Relaxed structures from a DFT study of Cr on Ga's site at the As core of the 90° Shockley partial in GaAs (F-43m)

They can include metastable forms and reference structures, such as a clean host or a free molecule. Learned potentials proposed many of the starting structures, and made any amorphous part.

The defect in the dipole's cell (As288CrGa287, net moment 3 μB), relaxed in r2SCAN:
576
Lattice="19.6274 -19.6999 0.0151 21.968 19.6999 -0.0305 0 0 16.0337" pbc="T T T"
Ga 22.713 -15.99 0.01
As 15.657 -13.554 0.008
As 22.618 -13.534 0.007
Ga 17.979 -12.723 0.01
As 10.978 -10.253 0.022
As 17.961 -10.259 0.007
Ga 20.282 -9.437 0.005
As 20.327 -6.977 0.005
As 27.217 -6.973 -0.001
Ga 29.523 -6.169 0.016
Ga 8.599 -6.118 0.017
Ga 15.704 -6.145 0
Ga 22.647 -6.15 0
As 36.252 -3.833 0.009
As 8.508 -3.658 0.018
As 22.778 -3.69 -0.003
As 29.612 -3.709 0.01
Ga 3.812 -2.865 0.014
Ga 18.194 -2.872 0
As 18.532 -0.427 0
Ga 1.107 0.418 0.017
As 35.389 2.776 -0.016
As 21.139 2.869 -0.006
As 14.351 3 -0.007
Ga 16.639 3.75 -0.003
Ga 23.471 3.708 -0.009
As 30.578 6.147 0.042
As 16.707 6.183 0.005
As 23.581 6.163 -0.004
Ga 19.004 6.986 -0.003
Ga 25.911 6.979 0
Ga 32.925 6.954 -0.001
As 12.131 9.414 -0.013
As 19.026 9.43 0.003
As 25.946 9.442 -0.002
Ga 14.429 10.209 0.025
Ga 21.322 10.262 -0.006
Ga 28.27 10.269 0.01
As 21.284 12.716 -0.008
As 28.247 12.734 -0.006
Ga 16.699 13.439 0
Ga 23.585 13.543 -0.012
As 23.478 15.999 -0.021
Ga 18.858 16.791 -0.016
As 3.456 -0.413 0.07
Ga 7.9 0.416 0.065
Ga 30.554 3.67 0.065
As 14.406 12.644 0.065
Ga 31.925 -2.923 0.229
Ga 13.892 0.617 0.257
As 32.544 -0.546 0.773
Ga 11.632 0.614 1.318
As 34.796 -0.654 1.806
Ga 12.179 -6.057 1.945
As 12.241 -3.571 1.857
As 28.821 -0.464 1.941
Ga 24.34 0.427 1.923
As 10.963 2.934 1.899
Ga 8.698 7.018 1.947
As 16.961 -16.825 2.004
Ga 19.265 -15.989 2.011
As 19.159 -13.536 2.01
As 26.04 -13.5 1.989
Ga 14.456 -12.756 2.014
Ga 21.464 -12.713 2.008
As 14.462 -10.269 2.008
As 21.436 -10.258 2.006
As 28.306 -10.252 1.989
Ga 30.615 -9.498 2
Ga 9.815 -9.391 2.03
Ga 16.796 -9.439 2.014
Ga 23.739 -9.429 2.006
As 30.611 -7.073 2.005
As 16.842 -6.969 2.018
As 23.774 -6.977 2.003
As 9.83 -6.897 2.017
Ga 19.18 -6.155 2.01
Ga 26.081 -6.165 1.998
As 5.026 -3.666 2.026
As 19.312 -3.694 2.015
As 26.182 -3.71 1.992
Ga 35.132 -3.069 2.032
Ga 21.652 -2.859 1.997
Ga 28.489 -2.917 2
Ga 14.682 -2.818 1.98
As 21.979 -0.411 1.979
Ga 17.494 0.417 2.025
Ga 39.273 0.424 1.97
As 4.231 2.877 1.999
As 17.712 2.87 2.002
As 24.628 2.875 1.987
Ga 34.123 3.545 1.999
Ga 20.019 3.697 2
Ga 26.999 3.673 1.996
Ga 6.483 3.762 1.962
Ga 13.208 3.822 1.973
As 27.082 6.146 2.001
As 34.091 6.058 1.991
As 13.266 6.239 2.002
As 20.127 6.15 2.002
Ga 15.572 6.984 2.01
Ga 22.435 6.986 2
Ga 29.425 6.967 2.048
As 15.58 9.417 2.024
As 22.473 9.444 2.001
As 29.455 9.451 2.02
Ga 17.875 10.227 2.012
Ga 24.787 10.273 2
As 17.842 12.669 2.015
As 24.762 12.734 1.996
Ga 20.121 13.519 1.999
Ga 27.079 13.572 2.001
As 20.015 15.972 1.989
Ga 22.29 16.815 1.983
As 21.968 19.272 1.984
Ga 32.898 -6.295 2.113
Ga 7.346 -2.797 2.063
As 15.196 -0.403 2.062
Ga 4.641 0.431 2.062
As 31.678 2.779 2.115
As 32.868 -3.869 2.239
As 7.028 -0.342 2.202
Ga 31.083 0.372 2.469
As 11.757 -0.364 3.652
Ga 11.183 -2.758 3.916
As 38.102 -0.435 3.93
Ga 27.66 0.407 3.889
Ga 35.723 0.403 3.895
Ga 9.852 3.81 3.929
As 9.841 6.238 3.944
As 20.427 -16.823 4.016
Ga 22.717 -15.989 4.018
As 15.668 -13.548 4.014
As 22.61 -13.54 4.013
Ga 17.989 -12.721 4.014
Ga 24.901 -12.716 4.007
As 10.98 -10.265 4.025
As 17.968 -10.261 4.013
As 24.863 -10.271 4.007
Ga 27.159 -9.471 3.998
Ga 13.302 -9.394 4.004
Ga 20.287 -9.441 4.011
As 20.33 -6.983 4.009
As 27.162 -7.039 4.004
As 13.325 -6.902 3.984
Ga 29.473 -6.324 4.008
Ga 22.644 -6.152 4.005
Ga 15.682 -6.115 4.019
Ga 8.674 -6.007 4.028
As 29.467 -3.91 3.996
As 22.768 -3.697 4
As 15.781 -3.646 4.029
As 8.699 -3.496 4.03
Ga 3.788 -2.875 4.019
Ga 18.165 -2.853 4.015
Ga 25.085 -2.872 3.992
As 3.449 -0.42 4.019
As 25.355 -0.419 3.967
Ga 1.125 0.425 3.997
Ga 20.871 0.419 4.013
As 28.145 2.834 4.02
As 35.406 2.846 3.99
As 14.284 2.876 3.96
As 21.148 2.869 4.001
As 7.568 2.999 3.989
Ga 16.581 3.687 4.002
Ga 23.481 3.703 3.993
Ga 37.739 3.691 3.976
As 16.679 6.138 4.012
As 23.592 6.165 3.999
Ga 32.936 6.937 4.003
Ga 12.134 7.022 4.004
Ga 18.982 6.955 4.006
Ga 25.922 6.992 3.999
As 12.128 9.447 4.008
As 19.015 9.404 4.01
As 25.967 9.463 4
Ga 14.44 10.194 4.038
Ga 21.311 10.248 4.005
Ga 28.296 10.312 4.012
As 21.277 12.703 4.002
As 28.305 12.795 4.001
Ga 16.699 13.463 4.028
Ga 23.576 13.533 3.997
As 23.462 15.988 3.989
Ga 18.864 16.812 3.988
As 36.258 -3.792 4.051
As 18.516 -0.409 4.067
Ga 14.059 0.408 4.053
Ga 30.571 3.615 4.118
As 30.588 6.105 4.07
As 14.427 12.62 4.077
Ga 31.681 -3.038 4.24
Ga 8.059 0.613 4.275
As 31.149 -0.639 4.785
Ga 10.313 0.608 5.337
As 28.842 -0.618 5.765
As 34.792 -0.486 5.935
Ga 39.26 0.418 5.938
As 10.937 2.929 5.91
As 16.951 -16.828 6.018
Ga 19.26 -15.996 6.021
As 19.153 -13.541 6.022
As 26.038 -13.499 6.025
Ga 14.501 -12.708 6.019
Ga 21.459 -12.721 6.02
As 21.428 -10.266 6.018
As 28.307 -10.255 6.002
As 14.482 -10.238 6.007
Ga 30.61 -9.478 6.03
Ga 9.817 -9.398 6.03
Ga 16.813 -9.427 6.015
Ga 23.73 -9.441 6.01
As 30.606 -7.05 6.037
As 16.855 -6.966 6.01
As 23.757 -6.992 6.012
As 9.83 -6.904 6.028
Ga 19.189 -6.154 6.012
Ga 26.063 -6.2 6.01
Ga 12.176 -6.059 6.008
As 26.131 -3.755 6.009
As 5.003 -3.691 6.016
As 19.319 -3.698 6.008
As 12.231 -3.568 6.005
Ga 28.431 -3.023 5.983
Ga 35.087 -2.95 6.022
Ga 21.657 -2.866 6.007
Ga 7.313 -2.817 6.015
As 21.98 -0.418 6.011
Ga 4.475 0.429 6.05
Ga 24.301 0.439 5.987
As 4.224 2.885 6.011
As 17.692 2.863 6.011
As 24.614 2.884 6.003
Ga 13.229 3.722 5.971
Ga 20.011 3.683 6.003
Ga 26.973 3.702 5.994
Ga 34.232 3.681 6.035
Ga 6.49 3.764 6.019
As 20.122 6.14 6.008
As 34.149 6.147 6.01
As 13.253 6.167 5.992
As 27.072 6.165 6.009
Ga 8.703 7.009 5.965
Ga 15.554 6.959 6.018
Ga 22.432 6.975 6.003
Ga 29.417 6.979 6.043
As 15.575 9.398 6.038
As 22.47 9.433 6.006
As 29.453 9.458 6.02
Ga 17.873 10.21 6.014
Ga 24.783 10.26 6.003
As 17.849 12.652 6.017
As 24.754 12.72 5.999
Ga 20.123 13.524 6.005
Ga 27.067 13.554 5.997
As 20.018 15.981 5.995
Ga 22.295 16.824 5.994
As 21.986 19.284 5.971
Ga 32.905 -6.291 6.091
Ga 14.644 -2.789 6.056
As 6.764 -0.403 6.097
Ga 17.332 0.42 6.069
As 31.903 2.824 6.143
As 32.874 -3.86 6.171
As 14.934 -0.338 6.196
Ga 32.56 0.439 6.456
As 10.194 -0.391 7.655
Ga 10.825 -2.784 7.916
As 25.491 -0.417 7.932
Ga 27.879 0.425 7.885
Ga 35.928 0.381 7.9
Ga 9.867 3.779 7.929
As 20.422 -16.824 8.03
Ga 22.712 -15.991 8.029
As 15.67 -13.537 8.029
As 22.616 -13.535 8.025
Ga 17.99 -12.713 8.029
Ga 24.898 -12.675 8.018
As 10.979 -10.256 8.039
As 17.965 -10.252 8.026
As 24.876 -10.233 8.017
Ga 13.311 -9.421 8.016
Ga 20.285 -9.435 8.023
Ga 27.181 -9.432 8.006
As 20.325 -6.976 8.023
As 27.205 -6.986 8.016
As 13.355 -6.945 7.992
Ga 22.644 -6.151 8.019
Ga 29.511 -6.195 8.035
Ga 8.599 -6.118 8.033
Ga 15.705 -6.144 8.019
As 36.238 -3.804 8.006
As 8.509 -3.658 8.034
As 15.833 -3.686 8.014
As 22.768 -3.692 8.017
As 29.568 -3.739 8.027
Ga 3.815 -2.863 8.032
Ga 18.195 -2.872 8.019
Ga 25.089 -2.86 8.009
As 18.532 -0.427 8.018
As 38.23 -0.442 7.971
Ga 1.11 0.421 8.039
Ga 20.858 0.42 8.002
As 35.434 2.818 8.026
As 7.621 2.889 8
As 21.137 2.867 8.01
As 28.176 2.864 7.975
As 14.351 3 8.009
Ga 16.638 3.749 8.015
Ga 23.468 3.707 8.005
Ga 37.744 3.702 8.009
As 30.592 6.115 8.04
As 9.835 6.21 7.965
As 16.707 6.182 8.023
As 23.579 6.163 8.011
Ga 32.935 6.95 8.018
Ga 12.135 6.985 7.995
Ga 19.005 6.981 8.014
Ga 25.908 6.981 8.013
As 12.132 9.414 8.005
As 19.028 9.424 8.019
As 25.946 9.443 8.012
Ga 14.431 10.203 8.043
Ga 21.323 10.261 8.011
Ga 28.269 10.273 8.021
As 21.287 12.715 8.009
As 28.247 12.736 8.008
Ga 16.694 13.456 8.008
Ga 23.587 13.544 8.005
As 23.481 16 7.997
Ga 18.856 16.794 7.999
As 3.458 -0.411 8.09
Ga 7.901 0.417 8.081
Ga 30.584 3.627 8.093
As 14.409 12.639 8.084
Ga 31.882 -3.017 8.23
Ga 13.894 0.616 8.275
As 32.439 -0.627 8.726
Ga 11.633 0.614 9.334
As 34.722 -0.626 9.776
As 12.241 -3.571 9.874
As 28.78 -0.464 9.939
As 10.963 2.933 9.915
As 16.965 -16.824 10.037
Ga 19.269 -15.988 10.037
As 19.159 -13.535 10.032
As 26.04 -13.5 10.007
Ga 14.457 -12.755 10.036
Ga 21.464 -12.713 10.028
As 14.462 -10.268 10.028
As 21.436 -10.259 10.025
As 28.305 -10.252 10.007
Ga 30.615 -9.501 10.019
Ga 9.816 -9.392 10.045
Ga 16.796 -9.439 10.033
Ga 23.738 -9.429 10.024
As 30.609 -7.075 10.026
As 16.842 -6.969 10.037
As 23.773 -6.978 10.022
As 9.83 -6.898 10.033
Ga 19.179 -6.155 10.03
Ga 26.079 -6.167 10.017
Ga 12.179 -6.057 9.963
As 5.027 -3.666 10.043
As 19.311 -3.694 10.035
As 26.177 -3.712 10.013
Ga 35.113 -3.046 10.023
Ga 21.651 -2.86 10.021
Ga 28.483 -2.919 10.029
Ga 14.682 -2.818 9.998
As 21.977 -0.412 10.003
Ga 17.495 0.417 10.044
Ga 24.335 0.427 9.953
Ga 39.268 0.424 9.996
As 4.231 2.877 10.018
As 17.712 2.87 10.02
As 24.627 2.876 9.997
Ga 34.132 3.548 10.036
Ga 20.019 3.696 10.018
Ga 26.996 3.678 10.004
Ga 6.484 3.762 9.979
Ga 13.208 3.822 9.99
As 20.128 6.149 10.019
As 27.08 6.149 10.009
As 34.091 6.06 10.016
As 13.265 6.239 10.02
Ga 8.698 7.018 9.965
Ga 15.572 6.984 10.028
Ga 22.436 6.985 10.017
Ga 29.424 6.968 10.042
As 15.58 9.417 10.044
As 22.473 9.443 10.017
As 29.455 9.45 10.022
Ga 17.875 10.226 10.021
Ga 24.787 10.272 10.016
As 17.842 12.668 10.017
As 24.763 12.734 10.012
Ga 20.121 13.519 10.013
Ga 27.08 13.572 10.017
As 20.015 15.972 10.001
Ga 22.29 16.815 9.998
As 21.964 19.272 10.002
Ga 32.898 -6.303 10.132
Ga 7.347 -2.797 10.08
As 15.196 -0.403 10.08
Ga 4.643 0.432 10.081
As 31.678 2.79 10.148
As 7.03 -0.342 10.218
As 32.864 -3.877 10.252
Ga 31.024 0.403 10.425
As 11.756 -0.364 11.669
Ga 11.182 -2.759 11.933
As 38.075 -0.443 11.936
Ga 27.682 0.414 11.923
Ga 9.853 3.81 11.946
As 20.43 -16.823 12.037
Ga 22.719 -15.988 12.037
As 15.656 -13.562 12.035
As 22.612 -13.538 12.032
Ga 17.979 -12.729 12.034
Ga 24.903 -12.712 12.025
As 10.978 -10.264 12.043
As 17.964 -10.267 12.031
As 24.867 -10.266 12.025
Ga 27.163 -9.463 12.016
Ga 13.3 -9.394 12.024
Ga 20.284 -9.444 12.029
As 20.33 -6.985 12.028
As 27.171 -7.029 12.021
As 13.325 -6.902 12.002
Ga 29.48 -6.305 12.028
Ga 22.646 -6.152 12.025
Ga 15.681 -6.115 12.038
Ga 8.674 -6.008 12.044
As 29.497 -3.888 12.016
As 36.259 -3.808 12.031
As 22.774 -3.696 12.021
As 15.78 -3.647 12.047
As 8.699 -3.497 12.047
Ga 3.787 -2.877 12.036
Ga 18.164 -2.853 12.034
Ga 25.093 -2.869 12.018
As 3.449 -0.421 12.035
As 25.372 -0.417 11.991
Ga 1.126 0.424 12.014
Ga 20.873 0.419 12.036
Ga 35.663 0.355 11.963
As 28.13 2.849 12.024
As 35.374 2.812 12.035
As 14.284 2.876 11.977
As 21.15 2.869 12.018
As 7.569 2.999 12.006
Ga 16.582 3.687 12.019
Ga 23.483 3.703 12.009
Ga 37.711 3.673 12.005
As 16.68 6.139 12.029
As 9.842 6.238 11.962
As 23.594 6.165 12.015
Ga 32.927 6.939 12.026
Ga 12.134 7.022 12.021
Ga 18.983 6.957 12.022
Ga 25.924 6.991 12.014
As 12.127 9.446 12.027
As 19.014 9.406 12.023
As 25.968 9.462 12.016
Ga 21.311 10.247 12.021
Ga 28.298 10.308 12.024
As 21.276 12.702 12.017
As 28.305 12.792 12.015
Ga 16.699 13.455 12.026
Ga 23.575 13.532 12.013
As 23.461 15.987 12.005
Ga 18.859 16.809 11.998
As 18.518 -0.409 12.087
Ga 14.058 0.408 12.07
Ga 30.535 3.665 12.142
As 30.571 6.138 12.066
Ga 14.437 10.198 12.057
As 14.422 12.624 12.101
Ga 31.708 -2.987 12.249
Ga 8.059 0.612 12.292
As 31.287 -0.56 12.698
Ga 10.314 0.608 13.357
As 28.957 -0.58 13.757
Ga 39.247 0.406 13.947
As 10.938 2.929 13.927
As 16.943 -16.838 14.035
Ga 19.253 -16 14.038
As 19.15 -13.544 14.039
As 26.039 -13.498 14.042
Ga 14.472 -12.731 14.037
Ga 21.458 -12.72 14.037
As 14.472 -10.254 14.024
As 21.431 -10.264 14.035
As 28.308 -10.253 14.019
Ga 30.609 -9.474 14.047
Ga 9.816 -9.396 14.047
Ga 16.803 -9.437 14.032
Ga 23.734 -9.434 14.028
As 16.852 -6.973 14.027
As 23.769 -6.984 14.03
As 9.829 -6.902 14.045
Ga 19.187 -6.157 14.03
Ga 26.077 -6.181 14.028
Ga 12.175 -6.058 14.025
As 5.002 -3.695 14.032
As 19.32 -3.7 14.025
As 26.169 -3.732 14.026
As 12.23 -3.567 14.022
Ga 28.476 -2.978 14.001
Ga 35.134 -3.015 14.035
Ga 21.659 -2.865 14.025
Ga 7.312 -2.819 14.032
As 34.744 -0.62 13.97
As 21.991 -0.419 14.031
Ga 24.318 0.437 14.013
As 4.228 2.885 14.028
As 17.694 2.864 14.028
As 24.612 2.884 14.021
Ga 34.106 3.622 14.05
Ga 13.23 3.722 13.989
Ga 20.013 3.686 14.02
Ga 26.967 3.703 14.012
Ga 6.492 3.764 14.036
As 20.123 6.143 14.025
As 34.117 6.112 14.029
As 13.254 6.167 14.009
As 27.072 6.166 14.027
Ga 8.703 7.011 13.982
Ga 15.554 6.961 14.035
Ga 22.435 6.975 14.02
As 22.47 9.433 14.023
As 29.45 9.464 14.037
Ga 17.872 10.213 14.028
Ga 24.785 10.258 14.021
As 17.845 12.653 14.027
As 24.753 12.719 14.016
Ga 20.12 13.522 14.02
Ga 27.068 13.549 14.014
As 20.012 15.978 14.008
Ga 22.29 16.823 14.008
As 21.98 19.282 13.982
As 30.606 -7.046 14.054
Ga 32.895 -6.266 14.112
Ga 14.643 -2.789 14.074
As 6.765 -0.404 14.114
Ga 4.476 0.428 14.065
Ga 17.331 0.421 14.086
As 31.731 2.815 14.136
Ga 29.414 6.989 14.061
As 15.574 9.4 14.056
As 32.879 -3.838 14.194
As 14.933 -0.337 14.213
Cr 32.582 0.497 14.492
As 10.192 -0.392 15.674
Ga 10.824 -2.784 15.933
Ga 35.904 0.326 15.891
Ga 27.945 0.427 15.893
Ga 9.867 3.779 15.946
As 20.423 -16.825 16.043
Ga 24.9 -12.671 16.034
As 24.881 -10.228 16.033
Ga 13.309 -9.421 16.031
Ga 27.186 -9.422 16.023
As 13.355 -6.945 16.008
As 15.832 -3.687 16.03
Ga 25.102 -2.853 16.02
As 25.532 -0.413 15.95
As 38.23 -0.448 15.983
Ga 20.858 0.42 16.015
As 7.622 2.889 16.018
As 28.165 2.874 16
Ga 37.703 3.68 16.013
As 9.836 6.21 15.981
Ga 12.135 6.985 16.011
